Relaxed crystal structures

GdCrO4 (I41/amd), relaxed in r2SCAN:
{"group": "I4_1/amd", "origin": 2, "cell": {"a": 7.191, "c": 6.3}, "sites": [["Gd", "4a", 0, 0.75, 0.125], ["Cr", "4b", 0, 0.25, 0.375], ["O", "16h", 0, 0.4309, 0.2028]]}

GdAsO4 (P21/c), relaxed in r2SCAN:
{"group": "P2_1/n", "cell": {"a": 6.788, "b": 7.008, "c": 6.648, "beta": 105.15}, "sites": [["Gd", "4e", 0.2794, 0.1477, 0.09], ["As", "4e", 0.3015, 0.1604, 0.6126], ["O", "4e", 0.2567, 0.9943, 0.4223], ["O", "4e", 0.3953, 0.3475, 0.5071], ["O", "4e", 0.4804, 0.1034, 0.8338], ["O", "4e", 0.1104, 0.2107, 0.7224]]}

GdAsO4 (P4/nbm), relaxed in r2SCAN:
{"group": "P4/nbm", "origin": 2, "cell": {"a": 5.535, "c": 4.699}, "sites": [["Gd", "2a", 0.25, 0.25, 0], ["As", "2d", 0.75, 0.25, 0.5], ["O", "8m", 0.0839, 0.9161, 0.2651]]}
